Relaxed point defects in CuGa5Se8 (C2)

Each is one defect in a periodic cell, named by the atoms that it adds and removes. Nearby atoms may have rearranged, and its site needn't be the most stable one. Unless it was free, the lattice is the bulk crystal's, which may come from another functional.

Cu in place of one Se atom (Cu5Ga20Se31, charge +1), relaxed in r2SCAN:
56
Lattice="0 -10.9324 0 4.8285 -5.4662 -9.7741 12.4338 0 0.071" pbc="T T T"
Cu 17.183 -10.942 -9.664
Se 15.498 -15.03 -9.107
Se 9.142 -12.149 -9.091
Se 9.282 -6.747 -9.094
Se 15.483 -9.421 -8.984
Ga 7.27 -13.573 -8.623
Ga 13.543 -10.81 -8.638
Ga 7.353 -8.08 -8.597
Ga 13.526 -5.365 -8.589
Se 11.553 -15.068 -7.91
Se 5.301 -12.386 -7.909
Se 11.572 -9.626 -7.892
Se 5.362 -6.913 -7.922
Se 14.292 -12.359 -6.755
Se 8.087 -9.657 -6.774
Se 8.08 -4.145 -6.752
Se 14.252 -6.855 -6.675
Ga 12.296 -13.655 -6.165
Ga 6.109 -10.984 -6.173
Ga 12.32 -8.277 -6.09
Ga 6.132 -5.504 -6.15
Se 4.218 -9.49 -5.612
Se 10.431 -6.768 -5.568
Se 4.198 -4.021 -5.626
Se 10.462 -12.192 -5.443
Ga 14.805 -10.933 -4.867
Ga 8.679 -8.313 -4.83
Ga 14.81 -5.452 -4.795
Ga 8.609 -2.735 -4.838
Se 6.825 -6.803 -4.16
Se 6.753 -12.208 -4.129
Se 13.009 -9.535 -4.075
Se 12.934 -3.965 -4.087
Ga 4.89 -8.232 -3.593
Ga 4.859 -2.786 -3.61
Ga 11.063 -5.531 -3.536
Ga 11.321 -11.267 -3.23
Se 2.861 -12.332 -2.994
Se 2.903 -6.88 -2.995
Se 9.267 -9.732 -2.929
Se 9.192 -4.09 -2.904
Cu 12.639 -2.064 -1.966
Se 5.676 -9.602 -1.831
Se 11.876 -6.89 -1.782
Se 5.621 -4.149 -1.841
Ga 3.624 -5.316 -1.189
Ga 3.728 -10.821 -1.127
Ga 9.909 -8.14 -1.121
Ga 10.18 -2.539 -1.123
Se 1.783 -9.495 -0.729
Se 8.007 -6.746 -0.674
Se 1.63 -3.911 -0.684
Se 8.131 -1.292 -0.681
Cu 6.147 -8.118 0.03
Cu 6.301 -2.711 0.008
Cu 0.063 -0.046 -0.024

Cu in place of one Se atom (Cu5Ga20Se31, charge -1), relaxed in r2SCAN:
56
Lattice="0 -10.9324 0 4.8285 -5.4662 -9.7741 12.4338 0 0.071" pbc="T T T"
Cu 11.05 -13.663 -9.633
Se 15.482 -15.121 -9.089
Se 9.195 -12.209 -9.077
Se 9.221 -6.773 -9.098
Se 15.429 -9.432 -9.049
Ga 7.284 -8.126 -8.727
Ga 7.295 -13.603 -8.644
Ga 13.538 -10.838 -8.58
Ga 13.53 -5.443 -8.518
Se 5.335 -6.95 -7.96
Se 5.35 -12.367 -7.922
Se 11.591 -9.606 -7.853
Se 11.693 -15.049 -7.72
Se 14.383 -12.314 -6.768
Se 8.089 -9.646 -6.83
Se 8.094 -4.173 -6.781
Se 14.249 -6.746 -6.52
Ga 6.162 -10.996 -6.172
Ga 6.129 -5.531 -6.206
Ga 12.316 -8.184 -6.087
Ga 12.695 -13.907 -5.797
Se 10.582 -12.405 -5.606
Se 4.27 -9.479 -5.615
Se 4.28 -4.018 -5.635
Se 10.472 -6.739 -5.464
Ga 2.446 -10.945 -4.949
Ga 8.674 -8.234 -4.908
Ga 8.672 -2.814 -4.832
Ga 14.514 -5.002 -4.731
Se 6.806 -6.788 -4.192
Se 6.854 -12.227 -4.147
Se 13.029 -9.535 -4.118
Ga 11.117 -11.024 -3.679
Ga 4.848 -8.168 -3.609
Ga 4.969 -2.816 -3.646
Ga 11.377 -5.314 -3.367
Cu 13.046 -3.57 -3.358
Se 2.992 -12.38 -3.058
Se 2.883 -6.779 -3.101
Se 9.166 -9.706 -3.021
Se 9.03 -4.24 -2.934
Se 11.898 -1.623 -1.986
Se 5.64 -9.544 -1.808
Se 5.641 -4.187 -1.827
Se 11.84 -7.036 -1.705
Ga 3.678 -5.44 -1.209
Ga 9.821 -2.719 -1.169
Ga 3.718 -10.839 -1.147
Ga 9.904 -8.202 -1.066
Se 1.706 -4.083 -0.836
Se 1.778 -9.517 -0.733
Se 8.011 -6.788 -0.626
Se 7.989 -1.266 -0.64
Cu 12.471 -0.136 -0.061
Cu 6.215 -2.746 0.027
Cu 12.356 -5.496 0.064

Cu in place of one Se atom (Cu5Ga20Se31, charge -3), loosely relaxed in r2SCAN:
56
Lattice="0 -10.9324 0 4.8285 -5.4662 -9.7741 12.4338 0 0.071" pbc="T T T"
Cu 11.079 -13.686 -9.705
Se 15.486 -15.096 -9.064
Se 9.247 -12.249 -9.066
Se 15.472 -9.43 -9.101
Se 9.221 -6.771 -9.083
Ga 7.31 -8.157 -8.675
Ga 7.339 -13.63 -8.635
Ga 13.588 -10.82 -8.607
Ga 13.524 -5.404 -8.428
Se 5.374 -12.395 -7.952
Se 5.369 -6.943 -7.952
Se 11.623 -9.607 -7.882
Se 11.645 -15.023 -7.79
Se 14.365 -12.308 -6.85
Se 8.059 -9.634 -6.785
Se 8.144 -4.185 -6.769
Se 14.24 -6.732 -6.466
Ga 6.128 -11.015 -6.183
Ga 6.163 -5.523 -6.195
Ga 12.348 -8.173 -6.118
Ga 12.458 -13.777 -5.779
Se 10.308 -12.162 -5.676
Se 4.27 -9.5 -5.6
Se 4.292 -4.123 -5.623
Se 10.473 -6.761 -5.498
Ga 14.85 -10.989 -4.939
Ga 8.708 -8.242 -4.879
Ga 8.627 -2.746 -4.845
Ga 14.499 -5.042 -4.405
Se 6.845 -6.824 -4.187
Se 6.775 -12.233 -4.147
Se 13.021 -9.559 -4.149
Ga 11.083 -11.027 -3.698
Ga 4.921 -2.865 -3.681
Cu 12.931 -3.449 -3.59
Ga 4.951 -8.285 -3.544
Ga 11.377 -5.217 -3.436
Se 2.949 -12.406 -3.087
Se 9.172 -9.676 -2.971
Se 3.034 -6.979 -2.998
Se 8.98 -4.161 -2.945
Se 11.882 -1.588 -1.988
Se 5.73 -9.702 -1.802
Se 11.848 -6.999 -1.768
Se 5.63 -4.175 -1.824
Ga 3.72 -10.886 -1.174
Ga 3.703 -5.494 -1.184
Ga 9.834 -2.68 -1.178
Ga 9.939 -8.168 -1.05
Se 1.796 -9.54 -0.713
Se 8.031 -6.764 -0.658
Se 1.786 -4.079 -0.75
Se 8.019 -1.248 -0.575
Cu 12.402 -5.506 0.024
Cu 6.215 -2.729 0.019
Cu 12.458 -0.123 -0.046

Cu in place of one Se atom (Cu5Ga20Se31, charge -2, atomic moments summing to 0.7 μB), loosely relaxed in r2SCAN:
56
Lattice="0 -10.9324 0 4.8285 -5.4662 -9.7741 12.4338 0 0.071" pbc="T T T"
Cu 11.065 -13.668 -9.649
Se 15.482 -15.099 -9.08
Se 9.213 -12.222 -9.074
Se 15.454 -9.435 -9.075
Se 9.215 -6.778 -9.091
Ga 7.287 -8.146 -8.719
Ga 7.315 -13.616 -8.637
Ga 13.569 -10.833 -8.581
Ga 13.529 -5.416 -8.464
Se 5.349 -6.944 -7.964
Se 5.356 -12.383 -7.942
Se 11.611 -9.602 -7.867
Se 11.67 -15.032 -7.735
Se 14.357 -12.324 -6.793
Se 8.077 -9.651 -6.826
Se 8.12 -4.181 -6.777
Se 14.255 -6.743 -6.497
Ga 6.145 -11.007 -6.187
Ga 6.151 -5.534 -6.203
Ga 12.339 -8.177 -6.102
Ga 12.549 -13.841 -5.74
Se 10.429 -12.27 -5.639
Se 4.273 -9.495 -5.601
Se 4.298 -4.07 -5.642
Se 10.472 -6.754 -5.485
Ga 14.857 -10.964 -4.911
Ga 8.689 -8.243 -4.91
Ga 8.635 -2.773 -4.842
Ga 14.545 -5.046 -4.574
Se 6.834 -6.806 -4.189
Se 6.804 -12.224 -4.149
Se 13.023 -9.537 -4.127
Ga 11.098 -11.016 -3.684
Ga 4.944 -2.844 -3.669
Ga 4.917 -8.236 -3.572
Cu 13.03 -3.536 -3.455
Ga 11.365 -5.256 -3.413
Se 2.982 -12.381 -3.075
Se 9.166 -9.684 -3.002
Se 2.972 -6.904 -3.047
Se 8.996 -4.188 -2.94
Se 11.886 -1.6 -1.989
Se 5.693 -9.622 -1.789
Se 11.838 -7.016 -1.751
Se 5.636 -4.183 -1.83
Ga 3.723 -10.86 -1.158
Ga 3.69 -5.47 -1.208
Ga 9.826 -2.694 -1.168
Ga 9.917 -8.178 -1.062
Se 1.733 -4.086 -0.823
Se 1.79 -9.525 -0.722
Se 8.019 -6.77 -0.634
Se 8.002 -1.252 -0.599
Cu 12.46 -0.12 -0.055
Cu 12.375 -5.508 0.038
Cu 6.214 -2.738 0.02

Cu in place of one Ga atom (Cu5Ga19Se32, charge -2), relaxed in r2SCAN:
56
Lattice="0 -10.9324 0 4.8285 -5.4662 -9.7741 12.4338 0 0.071" pbc="T T T"
Cu 4.819 -5.463 -9.752
Se 9.252 -12.206 -9.052
Se 9.243 -6.75 -9.059
Se 15.445 -14.954 -9.011
Se 15.466 -9.506 -9.044
Ga 7.352 -13.584 -8.618
Ga 13.544 -10.858 -8.577
Ga 7.322 -8.115 -8.63
Ga 13.56 -5.458 -8.522
Se 11.598 -15.1 -7.895
Se 5.379 -12.362 -7.931
Se 11.572 -9.654 -7.887
Se 5.374 -6.903 -7.894
Se 8.085 -9.637 -6.75
Se 14.293 -12.379 -6.705
Se 14.304 -6.871 -6.689
Se 8.108 -4.171 -6.745
Ga 12.408 -8.209 -6.189
Ga 12.353 -13.787 -6.068
Ga 6.129 -10.991 -6.148
Ga 6.096 -5.469 -6.126
Se 10.451 -12.233 -5.573
Se 4.24 -9.506 -5.584
Se 10.453 -6.787 -5.568
Se 4.232 -4.055 -5.599
Ga 8.626 -8.224 -4.857
Ga 8.633 -2.76 -4.852
Ga 14.847 -10.973 -4.818
Cu 14.846 -5.467 -4.817
Se 6.814 -12.232 -4.134
Se 13.022 -9.501 -4.128
Se 6.808 -6.78 -4.135
Se 13.032 -4.047 -4.115
Ga 4.913 -2.855 -3.651
Ga 11.14 -10.993 -3.56
Ga 11.173 -5.466 -3.586
Ga 4.858 -8.214 -3.525
Se 2.973 -12.379 -3.003
Se 9.18 -9.636 -2.966
Se 2.964 -6.875 -3.021
Se 9.159 -4.172 -2.96
Se 5.696 -9.653 -1.825
Se 11.886 -6.908 -1.823
Se 5.667 -4.166 -1.823
Se 11.889 -1.429 -1.778
Ga 3.706 -5.451 -1.192
Ga 3.724 -10.854 -1.134
Ga 9.943 -8.121 -1.079
Ga 9.92 -2.652 -1.09
Se 1.8 -9.503 -0.667
Se 8.022 -6.754 -0.655
Se 1.816 -4.024 -0.694
Se 8.012 -1.284 -0.662
Cu 6.216 -8.191 0.03
Cu 12.448 -5.471 0.038
Cu 6.221 -2.729 0.033

Ga in place of one Se atom (Cu4Ga21Se31, charge +1), relaxed in r2SCAN:
56
Lattice="0 -10.9324 0 4.8285 -5.4662 -9.7741 12.4338 0 0.071" pbc="T T T"
Se 15.456 -15.244 -9.406
Cu 5.284 -5.282 -9.346
Se 9.253 -12.196 -9.087
Se 9.224 -6.766 -9.073
Se 15.454 -9.658 -8.872
Ga 7.345 -8.18 -8.662
Ga 7.384 -13.58 -8.593
Ga 13.432 -5.477 -8.612
Ga 13.504 -10.958 -8.542
Se 11.578 -15.077 -7.913
Se 5.384 -12.438 -7.924
Se 11.557 -9.689 -7.883
Se 5.371 -7.005 -7.83
Se 8.112 -9.667 -6.807
Se 14.336 -6.882 -6.773
Se 14.322 -12.47 -6.726
Se 8.13 -4.174 -6.722
Ga 6.168 -11.028 -6.177
Ga 12.379 -8.248 -6.202
Ga 12.347 -13.745 -6.103
Ga 6.157 -5.499 -6.13
Se 4.226 -4.037 -5.662
Se 4.286 -9.534 -5.625
Se 10.486 -6.743 -5.632
Se 10.509 -12.232 -5.499
Ga 2.448 -10.99 -4.951
Ga 8.62 -8.18 -4.966
Ga 14.846 -5.494 -4.845
Ga 8.672 -2.753 -4.795
Se 13.135 -9.433 -4.211
Se 6.807 -12.243 -4.13
Se 6.817 -6.751 -4.148
Se 13.022 -4.034 -4.085
Ga 4.933 -8.273 -3.605
Ga 11.138 -5.543 -3.576
Ga 4.894 -2.8 -3.623
Ga 11.256 -10.862 -3.524
Se 9.139 -9.582 -3.106
Se 2.923 -12.377 -3.02
Se 2.96 -6.92 -3.041
Se 9.258 -4.141 -2.889
Se 5.716 -9.667 -1.856
Se 5.645 -4.218 -1.886
Se 11.912 -6.942 -1.829
Ga 9.885 -8.088 -1.282
Ga 11.333 -0.812 -1.253
Ga 3.763 -10.888 -1.174
Ga 3.666 -5.388 -1.166
Se 1.883 -9.422 -0.774
Ga 9.957 -2.759 -0.844
Se 8 -6.783 -0.665
Se 1.731 -4.024 -0.725
Se 7.937 -1.412 -0.65
Cu 6.181 -8.203 -0.015
Cu 0.003 -5.538 -0.008
Cu 6.111 -2.832 0.015

Ga in place of one Se atom (Cu4Ga21Se31, charge +3), relaxed in r2SCAN:
56
Lattice="0 -10.9324 0 4.8285 -5.4662 -9.7741 12.4338 0 0.071" pbc="T T T"
Cu 10.971 -13.583 -9.713
Cu 17.113 -10.889 -9.703
Se 15.545 -15.092 -9.135
Se 9.137 -12.149 -9.087
Se 9.351 -6.811 -9.084
Se 15.339 -9.452 -8.979
Ga 7.245 -13.557 -8.636
Ga 7.401 -8.082 -8.556
Ga 13.547 -5.377 -8.551
Ga 13.522 -10.972 -8.472
Se 5.361 -6.951 -7.961
Se 11.575 -15.071 -7.889
Se 5.282 -12.342 -7.948
Se 11.569 -9.664 -7.881
Se 8.109 -9.668 -6.763
Se 8.067 -4.141 -6.81
Se 14.331 -12.441 -6.668
Se 14.281 -6.869 -6.697
Ga 6.114 -10.98 -6.195
Ga 6.13 -5.512 -6.194
Ga 12.313 -13.701 -6.118
Ga 12.314 -8.238 -6.134
Se 4.211 -4.021 -5.67
Se 4.237 -9.474 -5.644
Se 10.439 -6.742 -5.577
Se 10.477 -12.213 -5.447
Ga 8.575 -13.667 -4.882
Ga 14.846 -10.902 -4.879
Ga 8.67 -8.273 -4.849
Ga 14.835 -5.452 -4.81
Se 6.809 -6.793 -4.197
Se 6.76 -12.212 -4.149
Se 13.069 -9.457 -4.106
Se 12.961 -3.979 -4.051
Ga 4.932 -2.855 -3.662
Ga 4.902 -8.229 -3.619
Ga 11.088 -5.545 -3.523
Ga 11.3 -11.044 -3.419
Se 3.023 -12.264 -3
Se 2.907 -6.893 -3.018
Se 9.046 -4.255 -3.039
Se 9.269 -9.694 -2.929
Se 5.645 -4.202 -1.865
Se 5.732 -9.553 -1.836
Se 11.9 -6.895 -1.776
Ga 13.102 -1.807 -1.829
Ga 3.66 -5.373 -1.221
Ga 3.845 -10.792 -1.054
Ga 9.947 -8.134 -1.089
Ga 9.07 -3.153 -0.851
Se 1.853 -9.489 -0.785
Se 7.973 -1.111 -0.767
Se 8.027 -6.77 -0.617
Se 1.668 -3.938 -0.643
Cu 6.401 -2.789 -0.042
Cu 0.178 -0.045 -0.043

Ga in place of one Se atom (Cu4Ga21Se31, charge -1), loosely relaxed in r2SCAN:
56
Lattice="0 -10.9324 0 4.8285 -5.4662 -9.7741 12.4338 0 0.071" pbc="T T T"
Cu 11.046 -13.695 -9.732
Se 9.243 -12.247 -9.056
Se 15.469 -9.436 -9.075
Se 9.217 -6.77 -9.082
Se 15.489 -15.045 -9.039
Ga 7.3 -8.142 -8.689
Ga 7.33 -13.623 -8.63
Ga 13.554 -10.789 -8.618
Ga 13.541 -5.378 -8.47
Se 5.355 -6.937 -7.954
Se 5.371 -12.392 -7.925
Se 11.602 -9.586 -7.858
Se 11.622 -15.029 -7.805
Se 14.348 -12.283 -6.817
Se 8.078 -9.625 -6.798
Se 8.14 -4.189 -6.767
Se 14.303 -6.813 -6.57
Ga 6.158 -11.01 -6.176
Ga 6.193 -5.56 -6.198
Ga 12.364 -8.188 -6.085
Ga 12.39 -13.567 -6.024
Se 10.351 -12.133 -5.658
Se 4.282 -9.502 -5.609
Se 4.337 -4.084 -5.629
Se 10.468 -6.75 -5.484
Ga 14.864 -10.953 -4.888
Ga 8.678 -8.247 -4.876
Ga 8.651 -2.765 -4.856
Ga 2.431 -5.335 -4.669
Se 6.846 -6.8 -4.163
Se 6.814 -12.239 -4.143
Se 13.027 -9.527 -4.108
Ga 12.922 -3.965 -4.105
Ga 11.093 -10.997 -3.632
Ga 4.974 -8.295 -3.569
Ga 4.949 -2.83 -3.631
Ga 11.13 -5.411 -3.377
Se 2.962 -12.406 -3.08
Se 9.161 -9.661 -2.963
Se 3.041 -6.983 -2.969
Se 9.006 -4.167 -2.916
Se 11.886 -1.555 -1.946
Se 5.706 -9.705 -1.813
Se 5.662 -4.178 -1.814
Se 11.833 -6.996 -1.741
Ga 3.702 -10.88 -1.157
Ga 3.723 -5.447 -1.142
Ga 9.863 -2.64 -1.132
Ga 9.894 -8.165 -1.032
Se 1.777 -4.086 -0.756
Se 1.785 -9.525 -0.71
Se 8 -6.754 -0.647
Se 8.008 -1.237 -0.585
Cu 6.218 -2.72 0.029
Cu 12.437 -0.094 -0.029
Cu 12.402 -5.498 0.054

Ga in place of one Se atom (Cu4Ga21Se31, charge -3), loosely relaxed in r2SCAN:
56
Lattice="0 -10.9324 0 4.8285 -5.4662 -9.7741 12.4338 0 0.071" pbc="T T T"
Cu 4.85 -16.352 -9.724
Cu 11.087 -13.664 -9.713
Se 9.253 -12.224 -9.094
Se 15.461 -9.478 -9.104
Se 9.243 -6.767 -9.088
Se 15.41 -14.993 -9.008
Ga 7.346 -13.588 -8.624
Ga 13.585 -10.885 -8.584
Ga 7.344 -8.135 -8.605
Ga 13.496 -5.457 -8.544
Se 11.612 -15.1 -7.877
Se 5.357 -12.401 -7.948
Se 11.578 -9.7 -7.935
Se 5.392 -6.91 -7.915
Se 14.303 -12.355 -6.766
Se 8.066 -9.672 -6.748
Se 14.276 -6.948 -6.727
Se 8.125 -4.148 -6.75
Ga 6.103 -11.017 -6.179
Ga 12.318 -8.248 -6.212
Ga 6.151 -5.486 -6.153
Ga 12.483 -14.121 -5.736
Se 10.435 -12.256 -5.618
Se 4.25 -9.495 -5.62
Se 10.443 -6.829 -5.599
Se 4.244 -4.13 -5.612
Ga 14.824 -10.967 -4.929
Ga 8.675 -8.25 -4.874
Ga 8.664 -2.737 -4.826
Ga 14.303 -5.241 -4.728
Se 6.77 -12.253 -4.165
Se 13.001 -9.523 -4.165
Se 6.841 -6.799 -4.164
Ga 11.093 -11.014 -3.662
Ga 11.518 -5.274 -3.682
Ga 4.896 -2.864 -3.69
Ga 4.92 -8.253 -3.57
Ga 13.243 -3.428 -3.295
Se 3.001 -6.933 -3.06
Se 3.006 -12.313 -3.046
Se 9.172 -9.663 -2.98
Se 9.141 -4.197 -2.997
Se 5.635 -4.171 -1.855
Se 5.734 -9.644 -1.822
Se 11.856 -6.946 -1.839
Se 11.814 -1.352 -1.771
Ga 3.7 -5.475 -1.224
Ga 9.86 -2.705 -1.183
Ga 3.75 -10.823 -1.136
Ga 9.956 -8.13 -1.088
Se 1.813 -9.492 -0.698
Se 8.034 -6.758 -0.676
Se 7.994 -1.306 -0.68
Se 1.803 -4.076 -0.637
Cu 12.39 -5.53 0.016
Cu 6.212 -2.757 0.015

Ga in place of one Se atom (Cu4Ga21Se31, charge +2, atomic moments summing to 0.7 μB), relaxed in r2SCAN:
56
Lattice="0 -10.9324 0 4.8285 -5.4662 -9.7741 12.4338 0 0.071" pbc="T T T"
Cu 5.074 -5.408 -9.605
Se 15.525 -15.054 -9.138
Se 9.186 -12.173 -9.103
Se 9.346 -6.816 -9.102
Se 15.355 -9.47 -9.003
Ga 7.284 -13.545 -8.627
Ga 7.413 -8.12 -8.558
Ga 13.56 -5.376 -8.565
Ga 13.53 -10.978 -8.478
Se 11.578 -15.095 -7.919
Se 5.309 -12.346 -7.945
Se 11.583 -9.651 -7.912
Se 5.395 -6.968 -7.874
Se 8.063 -4.156 -6.802
Se 14.316 -12.446 -6.67
Se 8.125 -9.671 -6.75
Se 14.292 -6.873 -6.721
Ga 6.121 -10.972 -6.193
Ga 12.286 -13.72 -6.134
Ga 12.327 -8.247 -6.144
Ga 6.14 -5.512 -6.128
Se 4.229 -9.489 -5.651
Se 4.214 -4.024 -5.651
Se 10.439 -6.749 -5.597
Se 10.445 -12.224 -5.546
Ga 8.591 -13.663 -4.906
Ga 14.82 -10.905 -4.869
Ga 8.658 -8.256 -4.846
Ga 14.812 -5.455 -4.825
Se 6.759 -12.225 -4.162
Se 13.042 -9.46 -4.147
Se 6.807 -6.781 -4.142
Se 12.958 -3.998 -4.082
Ga 4.889 -8.233 -3.63
Ga 11.107 -5.553 -3.55
Ga 4.894 -2.818 -3.639
Ga 11.272 -11.139 -3.408
Se 9.071 -4.249 -3.061
Se 2.959 -12.284 -2.998
Se 9.242 -9.663 -2.967
Se 2.912 -6.887 -3.026
Se 5.716 -9.58 -1.864
Se 5.647 -4.194 -1.879
Se 11.9 -6.899 -1.789
Ga 12.932 -1.601 -1.571
Ga 3.665 -5.372 -1.2
Ga 3.828 -10.82 -1.094
Ga 9.935 -8.138 -1.137
Ga 9.073 -3.169 -0.864
Se 1.867 -9.464 -0.77
Se 8.009 -1.106 -0.793
Se 8.029 -6.765 -0.626
Se 1.712 -3.967 -0.638
Cu 6.418 -2.772 -0.072
Cu 6.171 -8.154 0.025
Cu 12.317 -5.434 0.058

Ga in place of one Se atom (Cu4Ga21Se31, charge -2, atomic moments summing to 0.6 μB), loosely relaxed in r2SCAN:
56
Lattice="0 -10.9324 0 4.8285 -5.4662 -9.7741 12.4338 0 0.071" pbc="T T T"
Cu 11.061 -13.677 -9.718
Se 9.244 -12.23 -9.074
Se 15.47 -9.455 -9.09
Se 9.225 -6.772 -9.082
Se 15.446 -15.015 -9.013
Ga 7.318 -8.154 -8.661
Ga 7.34 -13.61 -8.635
Ga 13.567 -10.819 -8.607
Ga 13.519 -5.414 -8.495
Se 5.374 -12.389 -7.945
Se 11.592 -9.63 -7.885
Se 5.374 -6.93 -7.94
Se 11.617 -15.053 -7.832
Se 14.332 -12.311 -6.808
Se 8.076 -9.647 -6.775
Se 8.136 -4.175 -6.767
Se 14.309 -6.891 -6.654
Ga 6.139 -11.017 -6.178
Ga 6.183 -5.54 -6.184
Ga 12.352 -8.21 -6.132
Ga 12.423 -13.739 -5.926
Se 10.372 -12.174 -5.637
Se 4.268 -9.51 -5.611
Se 4.317 -4.1 -5.634
Se 10.472 -6.772 -5.522
Ga 14.845 -10.971 -4.899
Ga 8.685 -8.242 -4.883
Ga 8.652 -2.762 -4.845
Ga 14.716 -5.334 -4.671
Se 6.794 -12.248 -4.151
Se 6.848 -6.802 -4.164
Se 13.017 -9.532 -4.131
Ga 13.071 -3.756 -3.795
Ga 4.917 -2.841 -3.653
Ga 11.084 -10.996 -3.632
Ga 4.961 -8.287 -3.573
Ga 11.265 -5.351 -3.46
Se 2.958 -12.382 -3.056
Se 9.153 -9.656 -2.972
Se 3.032 -6.977 -3.007
Se 9.048 -4.17 -2.935
Se 11.845 -1.45 -1.856
Se 5.722 -9.677 -1.811
Se 11.84 -6.992 -1.773
Se 5.642 -4.18 -1.833
Ga 3.725 -10.864 -1.156
Ga 3.697 -5.454 -1.176
Ga 9.913 -8.155 -1.052
Ga 9.857 -2.651 -1.142
Se 1.797 -9.518 -0.703
Se 8.011 -6.755 -0.656
Se 1.778 -4.063 -0.735
Se 7.989 -1.26 -0.62
Cu 12.404 -5.504 0.027
Cu 6.207 -2.74 0.021
Cu 12.434 -0.03 0.044

Ga in place of one Cu atom (Cu3Ga21Se32, charge +2), relaxed in r2SCAN:
56
Lattice="0 -10.9324 0 4.8285 -5.4662 -9.7741 12.4338 0 0.071" pbc="T T T"
Ga 4.83 -16.364 -9.773
Se 9.246 -12.236 -9.067
Se 15.446 -14.935 -9.011
Se 15.466 -9.496 -9.002
Se 9.251 -6.734 -9.042
Ga 7.399 -8.181 -8.669
Ga 13.534 -10.854 -8.575
Ga 7.329 -13.536 -8.543
Ga 13.506 -5.461 -8.534
Se 11.594 -15.106 -7.881
Se 5.34 -12.372 -7.907
Se 11.564 -9.646 -7.889
Se 5.38 -6.912 -7.918
Se 8.08 -9.641 -6.758
Se 14.308 -12.38 -6.723
Se 14.321 -6.929 -6.696
Se 8.104 -4.175 -6.748
Ga 12.366 -13.73 -6.115
Ga 6.128 -10.994 -6.142
Ga 12.339 -8.268 -6.133
Ga 6.138 -5.466 -6.114
Se 10.464 -12.242 -5.554
Se 4.233 -9.508 -5.611
Se 10.453 -6.768 -5.581
Se 4.224 -4.028 -5.606
Ga 8.63 -8.226 -4.872
Ga 2.411 -5.506 -4.876
Ga 14.849 -10.977 -4.83
Ga 8.626 -2.758 -4.834
Se 6.793 -6.773 -4.153
Se 6.806 -12.23 -4.121
Se 13.036 -9.495 -4.1
Se 13.026 -4.034 -4.093
Ga 11.127 -10.938 -3.593
Ga 4.891 -8.261 -3.593
Ga 11.135 -5.527 -3.564
Ga 4.927 -2.804 -3.573
Se 2.945 -12.397 -3.009
Se 9.163 -9.643 -2.961
Se 2.95 -6.91 -2.983
Se 9.182 -4.172 -2.947
Se 5.659 -9.637 -1.827
Se 11.921 -6.905 -1.802
Se 5.698 -4.185 -1.819
Se 11.886 -1.446 -1.787
Ga 3.753 -10.927 -1.168
Ga 9.934 -8.069 -1.165
Ga 3.727 -5.386 -1.13
Ga 9.863 -2.705 -1.038
Se 1.815 -9.469 -0.697
Se 1.79 -4.034 -0.708
Se 8.004 -1.267 -0.662
Se 8.015 -6.772 -0.642
Cu 6.217 -8.208 0.034
Cu 6.216 -2.725 0.032
Cu 12.431 -5.47 0.069
